Relaxed point defects in Cu2MgSnTe4 (I-42m)

Each is one defect in a periodic cell, named by the atoms that it adds and removes. Nearby atoms may have rearranged, and its site needn't be the most stable one. Unless it was free, the lattice is the bulk crystal's, which may come from another functional.

One Te vacancy (Cu12Mg6Sn6Te23, charge -2), loosely relaxed in r2SCAN+rVV10:
47
Lattice="3.0986 -9.2959 -6.1495 3.0986 9.2959 -6.1495 9.2959 -3.0986 6.1495" pbc="T T T"
Cu 6.203 -3.153 -9.219
Cu 9.591 -0.309 -8.919
Cu 5.831 3.362 -8.892
Te 7.711 -1.547 -7.892
Te 4.577 1.489 -7.851
Te 4.708 -4.705 -7.824
Mg 9.293 -3.11 -6.181
Sn 6.198 0.001 -6.087
Mg 3.141 3.173 -6.138
Mg 3.268 -9.126 -5.97
Mg 9.254 3.062 -6.048
Sn 5.764 -6.62 -5.91
Te 7.657 -4.742 -4.712
Te 10.844 -1.536 -4.472
Te 14.039 -4.589 -4.393
Te 4.609 -1.589 -4.415
Te 4.713 4.692 -4.446
Te 7.708 1.559 -4.314
Cu 9.211 -6.163 -3.251
Cu 6.247 -3.197 -3.226
Cu 12.338 -3.141 -3.124
Cu 3.115 0.045 -3.097
Cu 9.309 -0.028 -3.051
Cu 6.156 3.149 -2.967
Te 7.513 -7.524 -1.87
Te 4.867 -4.943 -1.907
Te 10.801 -4.719 -1.787
Te 7.709 -1.607 -1.773
Te 11.067 -10.935 -1.679
Te 1.453 -1.333 -1.675
Te 4.573 1.605 -1.658
Te 10.866 1.574 -1.734
Te 7.81 4.695 -1.74
Sn 9.255 -9.23 -0.212
Sn 3.198 -3.137 -0.23
Mg 12.415 -6.232 -0.062
Mg 6.187 0.03 -0.069
Sn 9.33 -3.091 -0.048
Sn 9.337 3.14 0.025
Te 10.812 -7.669 1.692
Te 7.763 -4.633 1.68
Te 4.743 -1.561 1.684
Te 10.882 -1.506 1.661
Te 7.742 1.534 1.705
Cu 9.32 -6.097 3.116
Cu 6.308 -3.062 3.095
Cu 9.343 0.029 3.06

One Cu vacancy (Cu11Mg6Sn6Te24, charge -1), relaxed in r2SCAN+rVV10:
47
Lattice="3.0986 -9.2959 -6.1495 3.0986 9.2959 -6.1495 9.2959 -3.0986 6.1495" pbc="T T T"
Cu 6.185 -3.107 -9.234
Te 7.744 -1.565 -7.876
Te 4.764 1.569 -7.938
Te 4.663 -4.653 -7.839
Mg 9.307 -3.101 -6.169
Sn 6.153 -0.018 -6.163
Mg 3.155 3.046 -6.229
Mg 3.145 -9.233 -6.082
Sn 6.21 -6.241 -6.125
Te 7.751 1.543 -4.468
Te 4.636 4.653 -4.462
Te 4.607 -7.625 -4.356
Te 7.767 -4.638 -4.433
Te 13.94 -4.628 -4.412
Te 4.653 -1.582 -4.403
Te 10.847 -1.564 -4.434
Cu 6.136 -9.265 -3.127
Cu 9.293 -6.203 -3.072
Cu 3.093 -0.015 -3.079
Cu 9.287 -0.006 -3.094
Cu 6.203 3.101 -3.117
Cu 6.185 -3.158 -3.013
Cu 12.412 -3.063 -3.004
Te 4.518 -4.678 -1.799
Te 10.838 -10.841 -1.692
Te 7.722 -7.747 -1.736
Te 10.864 -4.67 -1.703
Te 7.751 -1.568 -1.724
Te 1.515 -1.519 -1.698
Te 4.666 1.541 -1.743
Te 10.857 1.542 -1.749
Te 7.754 4.628 -1.732
Mg 6.137 -6.138 -0.08
Sn 9.295 -9.241 0.025
Sn 3.128 -3.09 -0.026
Sn 9.311 -3.106 0.012
Mg 6.204 -0.006 -0.005
Sn 9.328 3.088 0.002
Mg 12.352 -6.255 0.062
Te 7.72 -4.651 1.709
Te 4.637 -1.528 1.734
Te 10.87 -1.53 1.712
Te 7.76 1.541 1.73
Te 10.871 -7.839 1.792
Cu 9.331 -6.201 3.012
Cu 6.193 -3.085 3.077
Cu 9.314 -0.008 3.102

One Sn vacancy (Cu12Mg6Sn5Te24, charge -4), relaxed in r2SCAN+rVV10:
47
Lattice="3.0986 -9.2959 -6.1495 3.0986 9.2959 -6.1495 9.2959 -3.0986 6.1495" pbc="T T T"
Mg 6.196 -0.002 -12.191
Cu 6.318 -3.046 -9.148
Cu 9.25 -0.106 -9.144
Cu 6.063 3.093 -9.133
Te 4.665 -4.628 -7.869
Te 7.615 -1.409 -7.714
Te 4.797 1.408 -7.72
Mg 9.197 -2.996 -6.284
Mg 3.227 3.002 -6.272
Sn 6.198 -6.24 -6.144
Mg 3.214 -2.96 -6.097
Sn 12.39 0.03 -6.109
Sn 6.214 6.162 -6.138
Mg 9.155 2.954 -6.042
Te 4.764 -1.421 -4.564
Te 7.573 1.366 -4.6
Te 10.807 -1.555 -4.454
Te 7.74 -4.621 -4.448
Te 4.639 4.631 -4.43
Te 4.638 -7.72 -4.335
Te 13.935 -4.634 -4.311
Cu 9.231 0.084 -3.178
Cu 6.304 3.045 -3.194
Cu 9.274 -6.187 -3.085
Cu 6.086 -3.059 -3.144
Cu 3.129 -0.106 -3.141
Cu 12.396 3.091 -3.052
Cu 9.294 6.189 -3.071
Cu 12.424 -2.952 -3.002
Te 7.752 -1.566 -1.801
Te 4.643 1.555 -1.804
Te 10.867 -10.858 -1.69
Te 7.732 -7.746 -1.721
Te 4.666 -4.676 -1.709
Te 10.848 -4.628 -1.736
Te 1.529 -1.528 -1.663
Te 10.848 1.498 -1.718
Te 7.723 4.639 -1.716
Mg 6.208 0.004 -0.101
Sn 9.274 -3.091 0.003
Sn 9.363 3.142 -0.01
Te 10.895 -7.676 1.69
Te 7.711 -4.697 1.709
Te 4.68 -1.514 1.691
Te 10.874 -1.545 1.712
Te 7.742 1.553 1.677
Cu 9.317 0.002 3.067

One Sn vacancy (Cu12Mg6Sn5Te24, charge -2, atomic moments summing to 1.4 μB), relaxed in r2SCAN+rVV10:
47
Lattice="3.0986 -9.2959 -6.1495 3.0986 9.2959 -6.1495 9.2959 -3.0986 6.1495" pbc="T T T"
Mg 6.197 0 -12.241
Cu 6.285 -3.052 -9.163
Cu 9.231 -0.088 -9.14
Cu 6.105 3.063 -9.128
Te 4.658 -4.64 -7.877
Te 7.591 -1.428 -7.734
Te 4.8 1.385 -7.74
Sn 6.206 -6.228 -6.16
Mg 9.203 -2.981 -6.216
Mg 3.231 3.007 -6.232
Mg 3.2 -2.999 -6.101
Mg 9.17 2.985 -6.028
Te 4.771 -1.431 -4.567
Te 7.556 1.368 -4.608
Te 4.648 -7.73 -4.369
Te 13.928 -4.651 -4.373
Te 7.741 -4.633 -4.439
Te 10.834 -1.534 -4.413
Te 4.663 4.648 -4.415
Cu 6.112 -3.066 -3.158
Cu 3.147 -0.07 -3.167
Cu 9.234 0.098 -3.179
Cu 6.315 3.057 -3.181
Cu 9.269 -6.198 -3.077
Cu 12.4 3.089 -3.056
Cu 9.283 6.188 -3.072
Cu 12.433 -3.004 -2.992
Te 7.75 -1.55 -1.786
Te 4.66 1.563 -1.802
Te 10.85 -10.852 -1.702
Te 7.72 -7.743 -1.701
Te 4.659 -4.652 -1.724
Te 10.841 -4.648 -1.725
Te 1.56 -1.518 -1.716
Te 10.86 1.506 -1.723
Te 7.712 4.66 -1.709
Mg 6.197 0.007 -0.073
Sn 9.3 -9.27 0.028
Sn 3.112 -3.098 0.004
Sn 9.276 -3.09 -0.007
Sn 9.325 3.114 -0.015
Te 10.893 -7.717 1.729
Te 7.729 -4.671 1.721
Te 4.656 -1.512 1.723
Te 10.863 -1.541 1.705
Te 7.734 1.548 1.695
Cu 9.303 -0.001 3.07

One Sn vacancy (Cu12Mg6Sn5Te24, charge -3, atomic moments summing to 0.7 μB), relaxed in r2SCAN+rVV10:
47
Lattice="3.0986 -9.2959 -6.1495 3.0986 9.2959 -6.1495 9.2959 -3.0986 6.1495" pbc="T T T"
Mg 6.2 0.005 -12.209
Cu 6.297 -3.049 -9.167
Cu 9.239 -0.086 -9.155
Cu 6.081 3.081 -9.136
Te 4.657 -4.628 -7.874
Te 7.598 -1.406 -7.754
Te 4.811 1.39 -7.751
Sn 6.215 -6.223 -6.168
Mg 9.18 -2.975 -6.23
Mg 3.241 2.984 -6.233
Mg 3.212 -2.971 -6.08
Sn 12.394 0.03 -6.114
Sn 6.211 6.178 -6.138
Mg 9.173 2.985 -6.041
Te 4.786 -1.401 -4.598
Te 7.592 1.378 -4.611
Te 4.653 -7.702 -4.367
Te 13.923 -4.651 -4.359
Te 7.725 -4.618 -4.436
Te 10.819 -1.542 -4.426
Te 4.659 4.632 -4.412
Cu 6.065 -3.052 -3.153
Cu 3.139 -0.121 -3.151
Cu 9.227 0.086 -3.163
Cu 6.321 3.042 -3.177
Cu 9.27 -6.184 -3.084
Cu 9.292 6.187 -3.066
Cu 12.434 -2.984 -3.002
Cu 12.398 3.083 -3.046
Te 7.738 -1.572 -1.799
Te 4.644 1.545 -1.813
Te 10.863 -10.852 -1.693
Te 7.73 -7.743 -1.715
Te 4.657 -4.665 -1.706
Te 10.845 -4.636 -1.726
Te 1.534 -1.529 -1.673
Te 10.862 1.487 -1.711
Te 7.709 4.659 -1.704
Mg 6.197 0.001 -0.09
Sn 9.271 -3.087 0
Sn 9.334 3.115 -0.017
Te 10.892 -7.693 1.709
Te 7.724 -4.687 1.724
Te 10.875 -1.556 1.716
Te 4.669 -1.515 1.714
Te 7.732 1.547 1.689
Cu 9.316 -0.002 3.065

One Sn vacancy (Cu12Mg6Sn5Te24, charge -1, atomic moments summing to 0.7 μB), relaxed in r2SCAN+rVV10:
47
Lattice="3.0986 -9.2959 -6.1495 3.0986 9.2959 -6.1495 9.2959 -3.0986 6.1495" pbc="T T T"
Mg 6.199 0.003 -12.253
Cu 6.278 -3.053 -9.178
Cu 9.213 -0.086 -9.146
Cu 6.104 3.052 -9.137
Te 4.659 -4.641 -7.889
Te 7.557 -1.409 -7.758
Te 4.817 1.36 -7.768
Sn 6.213 -6.21 -6.171
Mg 9.185 -2.952 -6.201
Mg 3.252 2.985 -6.215
Mg 3.211 -2.996 -6.106
Mg 9.175 2.995 -6.036
Te 4.792 -1.409 -4.582
Te 7.564 1.368 -4.602
Te 4.656 -7.719 -4.39
Te 13.922 -4.659 -4.396
Te 7.735 -4.625 -4.44
Te 10.835 -1.518 -4.404
Te 4.679 4.641 -4.407
Cu 6.097 -3.06 -3.156
Cu 3.153 -0.08 -3.161
Cu 9.233 0.104 -3.152
Cu 6.328 3.052 -3.158
Cu 9.262 -6.194 -3.076
Cu 9.28 6.186 -3.068
Cu 12.432 -3.016 -3
Cu 12.399 3.08 -3.05
Te 7.748 -1.555 -1.779
Te 4.66 1.56 -1.8
Te 10.848 -10.85 -1.706
Te 7.716 -7.744 -1.705
Te 4.652 -4.651 -1.731
Te 10.837 -4.65 -1.727
Te 1.565 -1.523 -1.722
Te 10.872 1.5 -1.712
Te 7.707 4.672 -1.7
Mg 6.192 0.005 -0.061
Sn 9.305 -9.265 0.024
Sn 3.116 -3.092 0.007
Sn 9.277 -3.1 -0.001
Sn 9.305 3.099 -0.011
Te 10.9 -7.712 1.733
Te 7.728 -4.674 1.734
Te 4.65 -1.514 1.739
Te 10.868 -1.549 1.705
Te 7.728 1.544 1.708
Cu 9.305 -0.008 3.071

One interstitial Te atom (Cu12Mg6Sn6Te25, charge -2), loosely relaxed in r2SCAN+rVV10:
49
Lattice="3.0986 -9.2959 -6.1495 3.0986 9.2959 -6.1495 9.2959 -3.0986 6.1495" pbc="T T T"
Cu 6.276 -3.189 -9.209
Cu 6.192 3.062 -9.193
Te 4.726 -4.771 -7.918
Te 7.783 -1.531 -7.934
Te 4.571 1.677 -7.762
Mg 9.316 -3.177 -6.387
Sn 6.184 0.007 -6.226
Sn 6.248 -6.281 -6.136
Mg 9.225 3.106 -5.98
Mg 3.217 9.126 -6.008
Sn 11.426 -5.365 -5.245
Te 10.915 -1.752 -4.58
Te 7.725 -4.599 -4.499
Te 4.65 -1.612 -4.516
Te 4.642 4.615 -4.501
Te 4.688 -7.766 -4.371
Te 7.698 1.445 -4.384
Te 14.064 -4.658 -4.307
Te 10.441 -8.226 -3.742
Cu 9.345 -0.217 -3.319
Cu 6.314 -9.297 -3.08
Cu 6.122 -3.169 -3.093
Cu 3.192 -0.056 -3.105
Cu 6.182 3.096 -3.1
Cu 9.191 -6.104 -3.043
Cu 12.523 -3.06 -3.007
Te 11.036 1.406 -2.24
Te 7.786 -1.671 -1.855
Te 7.803 4.684 -1.939
Te 4.654 -4.7 -1.671
Te 10.865 -4.636 -1.747
Te 1.636 -1.571 -1.723
Te 4.728 1.503 -1.724
Te 7.649 -7.703 -1.553
Te 10.884 -11.125 -1.519
Mg 12.46 -6.251 -0.154
Mg 6.591 0.168 -0.116
Sn 9.341 -9.345 -0.013
Sn 9.332 -3.093 -0.008
Mg 12.158 0.187 -0.04
Te 9.246 1.411 0.038
Sn 3.186 -3.062 0.073
Te 10.98 -7.765 1.623
Te 4.834 -1.351 1.579
Te 7.787 -4.597 1.735
Te 10.91 -1.608 1.758
Cu 9.476 -6.118 2.906
Cu 6.206 -2.98 2.959
Cu 9.357 -0.309 3.349

One interstitial Te atom (Cu12Mg6Sn6Te25, charge -1, atomic moments summing to 0.7 μB), loosely relaxed in r2SCAN+rVV10:
49
Lattice="3.0986 -9.2959 -6.1495 3.0986 9.2959 -6.1495 9.2959 -3.0986 6.1495" pbc="T T T"
Cu 6.26 -3.17 -9.184
Cu 6.204 3.047 -9.214
Te 4.746 -4.774 -7.882
Te 7.741 -1.507 -7.917
Te 4.598 1.683 -7.76
Mg 3.188 -3.132 -6.278
Mg 9.245 -3.15 -6.334
Sn 6.176 0.022 -6.183
Sn 12.407 -0.028 -6.16
Sn 6.25 -6.313 -6.118
Mg 9.235 3.11 -5.994
Mg 3.115 9.148 -6.028
Sn 11.497 -5.514 -5.354
Te 10.909 -1.776 -4.587
Te 7.743 -4.634 -4.47
Te 4.666 -1.617 -4.475
Te 4.613 4.624 -4.485
Te 4.663 -7.809 -4.386
Te 7.703 1.486 -4.366
Te 13.991 -4.658 -4.253
Te 10.565 -8.079 -3.799
Cu 9.334 -0.224 -3.35
Cu 6.301 -9.314 -3.081
Cu 6.147 -3.191 -3.09
Cu 3.21 -0.054 -3.078
Cu 6.15 3.105 -3.084
Cu 9.22 -6.064 -2.982
Cu 12.49 -3.025 -2.965
Te 11.125 1.375 -2.337
Te 7.775 -1.667 -1.851
Te 7.715 4.715 -1.902
Te 4.651 -4.706 -1.689
Te 10.87 -4.602 -1.69
Te 1.619 -1.533 -1.696
Te 4.742 1.487 -1.695
Te 10.849 -11.037 -1.59
Te 7.641 -7.712 -1.578
Mg 6.563 0.111 -0.054
Mg 12.185 0.168 -0.065
Te 9.352 1.31 -0.124
Sn 3.15 -3.097 0.035
Sn 9.322 -3.054 0.01
Te 10.997 -7.773 1.617
Te 4.767 -1.43 1.601
Te 7.793 -4.604 1.737
Te 10.951 -1.603 1.761
Cu 9.54 -6.077 2.875
Cu 6.193 -3.016 2.978
Cu 9.388 -0.273 3.29

One interstitial Sn atom (Cu12Mg6Sn7Te24, charge +2), relaxed in r2SCAN+rVV10:
49
Lattice="3.0986 -9.2959 -6.1495 3.0986 9.2959 -6.1495 9.2959 -3.0986 6.1495" pbc="T T T"
Mg 6.308 -0.041 -12.201
Cu 6.173 -3.127 -9.223
Cu 6.151 3.137 -9.19
Cu 9.192 0.078 -9.106
Te 4.635 -4.663 -7.874
Te 7.698 -1.574 -7.867
Te 4.634 1.558 -7.868
Mg 9.282 -3.07 -6.156
Mg 3.111 3.128 -6.166
Mg 9.232 3.107 -6.152
Sn 6.181 6.162 -6.16
Sn 6.188 -6.184 -6.132
Mg 3.13 -3.127 -6.134
Sn 6.186 0.009 -6.149
Sn 12.288 0.116 -6.023
Te 4.631 -7.679 -4.369
Te 7.735 -4.613 -4.432
Te 13.981 -4.648 -4.41
Te 10.824 -1.564 -4.388
Te 4.647 -1.546 -4.425
Te 7.746 1.534 -4.419
Te 4.635 4.664 -4.422
Cu 6.213 3.114 -3.15
Cu 9.232 -6.176 -3.092
Cu 6.188 -3.087 -3.078
Cu 12.442 -3.083 -3.111
Cu 3.108 -0.043 -3.076
Cu 9.274 -0.012 -3.08
Cu 12.398 3.102 -2.979
Cu 9.2 6.232 -2.976
Te 10.968 -4.767 -1.858
Te 7.781 -1.596 -1.754
Te 4.572 1.639 -1.837
Te 7.725 -7.705 -1.715
Te 4.645 -4.634 -1.736
Te 1.563 -1.531 -1.7
Te 10.826 1.53 -1.734
Te 7.693 4.628 -1.724
Te 10.799 -10.845 -1.473
Mg 6.048 0.129 -0.169
Sn 9.45 -3.274 -0.147
Sn 9.363 3.16 -0.04
Te 7.771 -4.694 1.737
Te 10.89 -1.614 1.69
Sn 7.649 -1.52 1.652
Te 4.497 -1.444 1.738
Te 7.71 1.636 1.662
Te 10.838 -7.686 1.771
Cu 9.268 -0.014 3.131

One interstitial Sn atom (Cu12Mg6Sn7Te24, charge +1, atomic moments summing to 0.7 μB), relaxed in r2SCAN+rVV10:
49
Lattice="3.0986 -9.2959 -6.1495 3.0986 9.2959 -6.1495 9.2959 -3.0986 6.1495" pbc="T T T"
Cu 6.174 -3.122 -9.223
Cu 6.15 3.142 -9.196
Cu 9.193 0.078 -9.111
Te 4.626 -4.646 -7.861
Te 7.7 -1.571 -7.856
Te 4.631 1.562 -7.874
Mg 9.228 3.128 -6.157
Sn 6.194 -6.177 -6.139
Mg 3.106 -3.125 -6.133
Mg 9.259 -3.073 -6.124
Sn 6.172 0.012 -6.142
Mg 3.116 3.122 -6.147
Sn 6.189 6.186 -6.141
Sn 12.285 0.109 -6.02
Te 14.017 -4.637 -4.451
Te 4.629 -7.678 -4.38
Te 7.724 -4.617 -4.406
Te 10.81 -1.562 -4.373
Te 4.617 -1.539 -4.439
Te 7.733 1.566 -4.444
Te 4.639 4.667 -4.419
Cu 9.242 -6.195 -3.104
Cu 6.168 -3.068 -3.085
Cu 12.466 -3.081 -3.147
Cu 3.119 -0.017 -3.057
Cu 9.254 0.019 -3.106
Cu 6.214 3.128 -3.13
Cu 9.192 6.232 -2.977
Cu 12.377 3.093 -2.943
Te 11.057 -4.841 -1.941
Te 7.73 -1.534 -1.786
Te 4.602 1.639 -1.803
Te 7.719 -7.699 -1.709
Te 4.635 -4.619 -1.739
Te 1.575 -1.531 -1.712
Te 10.814 1.506 -1.705
Te 7.677 4.646 -1.684
Te 10.793 -10.832 -1.492
Sn 9.464 -3.341 -0.181
Mg 6.079 0.108 -0.166
Sn 9.349 3.148 -0.025
Mg 0.118 -0.017 0.053
Sn 7.728 -1.605 1.6
Te 10.933 -1.559 1.722
Te 4.522 -1.433 1.745
Te 7.715 1.596 1.655
Te 10.82 -7.678 1.786
Te 7.663 -4.77 1.831
Cu 9.284 -0.016 3.122

Te in place of one Cu atom (Cu11Mg6Sn6Te25, charge +1), loosely relaxed in r2SCAN+rVV10:
48
Lattice="3.0986 -9.2959 -6.1495 3.0986 9.2959 -6.1495 9.2959 -3.0986 6.1495" pbc="T T T"
Cu 6.216 -3.093 -9.246
Te 5.434 3.371 -8.503
Te 7.784 -1.548 -7.951
Te 4.753 -4.704 -7.908
Te 4.156 0.961 -7.482
Sn 6.318 -6.284 -6.216
Mg 3.279 -3.146 -6.194
Mg 9.318 -3.105 -6.219
Sn 12.367 -0.089 -6.213
Sn 6.313 -0.135 -6.081
Mg 9.387 3.031 -6.113
Mg 3.15 3.216 -6.147
Te 4.67 -7.615 -4.493
Te 7.823 -4.684 -4.493
Te 14.016 -4.658 -4.499
Te 4.684 -1.609 -4.359
Te 10.829 -1.584 -4.429
Te 7.786 1.542 -4.43
Te 4.721 4.683 -4.408
Cu 6.127 -9.223 -3.175
Cu 12.236 -3.352 -3.245
Cu 6.343 -3.108 -3.152
Cu 9.246 -6.297 -3.119
Cu 3.118 0.018 -3.102
Cu 9.316 -0.009 -3.07
Cu 6.256 3.109 -3.106
Cu 12.217 3.283 -3.058
Te 7.711 -7.803 -1.75
Te 1.578 -1.551 -1.777
Te 4.766 1.498 -1.803
Te 7.783 4.666 -1.766
Te 10.899 -10.852 -1.734
Te 10.802 -4.843 -1.705
Te 7.829 -1.603 -1.719
Te 10.838 1.572 -1.744
Te 4.828 -4.528 -1.625
Sn 9.411 -3.111 0.016
Sn 3.132 -3.005 0.044
Mg 0.117 0.036 -0.014
Mg 6.28 -0.014 -0.037
Sn 9.297 3.112 -0.016
Te 10.562 -7.455 1.535
Te 7.659 -4.502 1.689
Te 4.659 -1.429 1.721
Te 7.779 1.537 1.717
Te 10.878 -1.492 1.76
Cu 6.142 -2.976 3.084
Cu 9.312 0.011 3.088

Te in place of one Mg atom (Cu12Mg5Sn6Te25, charge +2), loosely relaxed in r2SCAN+rVV10:
48
Lattice="3.0986 -9.2959 -6.1495 3.0986 9.2959 -6.1495 9.2959 -3.0986 6.1495" pbc="T T T"
Cu 6.229 -3.148 -9.172
Cu 9.301 -0.009 -9.165
Cu 6.156 3.128 -9.173
Te 4.624 -4.662 -7.865
Te 4.639 1.543 -7.856
Te 7.737 -1.56 -7.845
Sn 6.224 -6.197 -6.176
Mg 3.106 -3.071 -6.161
Mg 9.29 -3.116 -6.142
Sn 6.208 0.016 -6.126
Sn 12.359 -0.009 -6.135
Mg 9.29 3.101 -6.145
Sn 6.213 6.153 -6.112
Te 7.728 -4.659 -4.409
Te 4.674 -1.571 -4.425
Te 10.826 -1.563 -4.407
Te 7.756 1.563 -4.414
Te 4.642 4.628 -4.407
Te 4.692 -7.672 -4.258
Te 13.832 -4.759 -4.191
Cu 9.271 -6.195 -3.089
Cu 6.226 -3.099 -3.06
Cu 3.141 0.01 -3.135
Cu 9.289 0.004 -3.083
Cu 6.207 3.093 -3.07
Cu 12.336 -3.077 -3.005
Te 10.755 -10.719 -1.936
Te 1.679 -1.668 -1.911
Te 7.75 -7.735 -1.728
Te 10.809 -4.669 -1.715
Te 4.661 -4.64 -1.739
Te 7.757 -1.543 -1.733
Te 4.655 1.533 -1.738
Te 10.854 1.543 -1.746
Te 7.744 4.657 -1.73
Sn 9.292 -3.082 -0.003
Mg 6.216 0.002 -0.019
Mg 12.395 0.014 -0.017
Sn 9.3 3.087 -0.035
Te 12.362 6.15 0.001
Te 10.864 -7.758 1.687
Te 7.747 -4.635 1.723
Te 4.625 -1.51 1.715
Te 10.87 -1.547 1.704
Te 7.736 1.577 1.718
Cu 9.294 -6.232 3.015
Cu 6.145 -3.093 3.023
Cu 9.337 0.036 2.985

Te in place of one Mg atom (Cu12Mg5Sn6Te25, charge +1, atomic moments summing to 0.6 μB), loosely relaxed in r2SCAN+rVV10:
48
Lattice="3.0986 -9.2959 -6.1495 3.0986 9.2959 -6.1495 9.2959 -3.0986 6.1495" pbc="T T T"
Cu 6.282 -3.16 -9.151
Te 7.78 -1.538 -7.862
Te 4.679 1.556 -7.866
Te 4.669 -4.648 -7.83
Mg 3.118 3.1 -6.165
Sn 6.218 -6.212 -6.112
Mg 3.119 -3.065 -6.147
Mg 9.317 -3.088 -6.145
Sn 6.233 0.015 -6.134
Mg 9.285 3.128 -6.125
Sn 6.232 6.155 -6.142
Te 4.647 -7.75 -4.397
Te 7.761 -4.62 -4.419
Te 4.682 -1.541 -4.417
Te 10.851 -1.536 -4.404
Te 7.773 1.561 -4.4
Te 4.668 4.623 -4.417
Te 13.794 -4.809 -4.134
Cu 6.194 -9.265 -3.088
Cu 3.127 -6.204 -3.096
Cu 9.268 -6.18 -3.073
Cu 6.227 -3.094 -3.057
Cu 9.313 0.014 -3.054
Cu 3.165 0.051 -3.116
Cu 6.242 3.112 -3.056
Cu 12.337 -3.052 -2.972
Te 10.704 -10.644 -1.924
Te 1.725 -1.672 -1.915
Te 4.671 -4.66 -1.751
Te 7.698 -7.7 -1.736
Te 10.808 -4.655 -1.69
Te 7.76 -1.538 -1.721
Te 4.671 1.575 -1.717
Te 10.87 1.566 -1.717
Te 7.78 4.663 -1.702
Te 11.954 5.809 -0.285
Sn 9.241 -9.234 0.006
Sn 9.29 -3.075 0.025
Mg 6.187 -0.014 -0.022
Sn 9.268 3.049 0.031
Te 10.875 -7.759 1.695
Te 4.622 -1.534 1.706
Te 10.869 -1.523 1.727
Te 7.689 1.535 1.739
Te 7.755 -4.635 1.753
Cu 9.322 -6.241 3.018
Cu 6.15 -3.087 3.025
Cu 9.356 0.078 3.027

Cu in place of one Te atom (Cu13Mg6Sn6Te23, charge -3), relaxed in r2SCAN+rVV10:
48
Lattice="3.0986 -9.2959 -6.1495 3.0986 9.2959 -6.1495 9.2959 -3.0986 6.1495" pbc="T T T"
Cu 8.949 -0.157 -9.533
Cu 6.134 -3.095 -9.299
Cu 5.935 2.995 -9.225
Te 4.678 -4.626 -7.858
Te 7.685 -1.619 -7.866
Te 4.543 1.453 -7.804
Mg 9.482 -2.989 -6.252
Mg 9.318 3.036 -6.174
Mg 3.135 -3.124 -6.137
Sn 6.196 -0.047 -6.087
Mg 3.124 3.162 -6.116
Sn 6.035 -6.262 -5.896
Mg 3.748 -8.907 -5.262
Te 7.956 -4.512 -4.642
Te 13.981 -4.551 -4.469
Te 10.934 -1.448 -4.492
Te 4.705 4.74 -4.506
Te 7.734 1.579 -4.387
Te 4.603 -1.565 -4.322
Cu 5.068 -7.227 -3.67
Cu 9.194 -6.202 -3.151
Cu 6.323 -3.148 -3.205
Cu 12.314 -3.165 -3.106
Cu 9.319 0.001 -3.073
Cu 6.163 3.17 -3.059
Cu 3.072 0.037 -2.97
Te 7.376 -7.706 -2.052
Te 4.902 -5.056 -2.11
Te 7.862 4.654 -1.772
Te 10.8 -4.73 -1.722
Te 7.721 -1.539 -1.71
Te 10.874 1.585 -1.722
Te 4.636 1.637 -1.646
Te 1.351 -1.214 -1.496
Te 11.219 -11.05 -1.424
Sn 3.17 -3.136 -0.37
Sn 9.34 -9.219 -0.3
Sn 9.342 -3.072 -0.014
Mg 6.12 0.009 0.027
Sn 9.313 3.097 0.073
Te 10.813 -7.698 1.727
Te 7.737 -4.619 1.675
Te 4.603 -1.613 1.713
Te 10.881 -1.503 1.718
Te 7.726 1.476 1.792
Cu 9.343 -6.032 3.176
Cu 6.37 -2.981 3.178
Cu 9.29 -0.051 3.191

Cu in place of one Mg atom (Cu13Mg5Sn6Te24, charge -1), relaxed in r2SCAN+rVV10:
48
Lattice="3.0986 -9.2959 -6.1495 3.0986 9.2959 -6.1495 9.2959 -3.0986 6.1495" pbc="T T T"
Cu 6.16 -3.063 -9.266
Te 4.652 -4.642 -7.886
Te 7.736 -1.556 -7.879
Te 4.638 1.542 -7.875
Mg 9.293 -3.112 -6.163
Mg 3.105 3.113 -6.157
Sn 6.142 -6.243 -6.125
Sn 6.188 -0.008 -6.142
Te 4.522 -7.853 -4.531
Te 14.055 -4.547 -4.53
Te 7.729 -4.66 -4.438
Te 10.847 -1.553 -4.443
Te 4.617 -1.549 -4.403
Te 7.745 1.558 -4.426
Te 4.652 4.665 -4.43
Cu 6.141 -9.267 -3.125
Cu 3.104 -6.243 -3.129
Cu 9.286 -6.207 -3.083
Cu 6.188 -3.109 -3.072
Cu 12.441 -3.129 -3.135
Cu 9.294 -0.006 -3.083
Cu 6.193 3.106 -3.066
Cu 3.042 -0.029 -3.027
Te 10.866 -4.653 -1.756
Te 7.739 -7.772 -1.74
Te 4.619 -4.67 -1.743
Te 7.745 -1.555 -1.718
Te 4.636 1.545 -1.717
Te 10.84 1.555 -1.726
Te 7.769 4.642 -1.718
Te 10.955 -10.957 -1.617
Te 1.441 -1.447 -1.608
Sn 9.345 -9.333 -0.031
Mg 6.205 -6.195 -0.021
Mg 12.39 -6.211 -0.006
Sn 3.077 -3.058 -0.025
Sn 9.322 -3.105 0
Mg 6.199 0.011 0.01
Sn 9.347 3.133 0.04
Cu 12.388 6.189 0.003
Te 10.832 -7.73 1.737
Te 7.746 -4.644 1.726
Te 4.657 -1.543 1.742
Te 10.855 -1.535 1.73
Te 7.769 1.543 1.74
Cu 9.327 -6.15 3.119
Cu 6.238 -3.059 3.108
Cu 9.272 -0.045 3.127
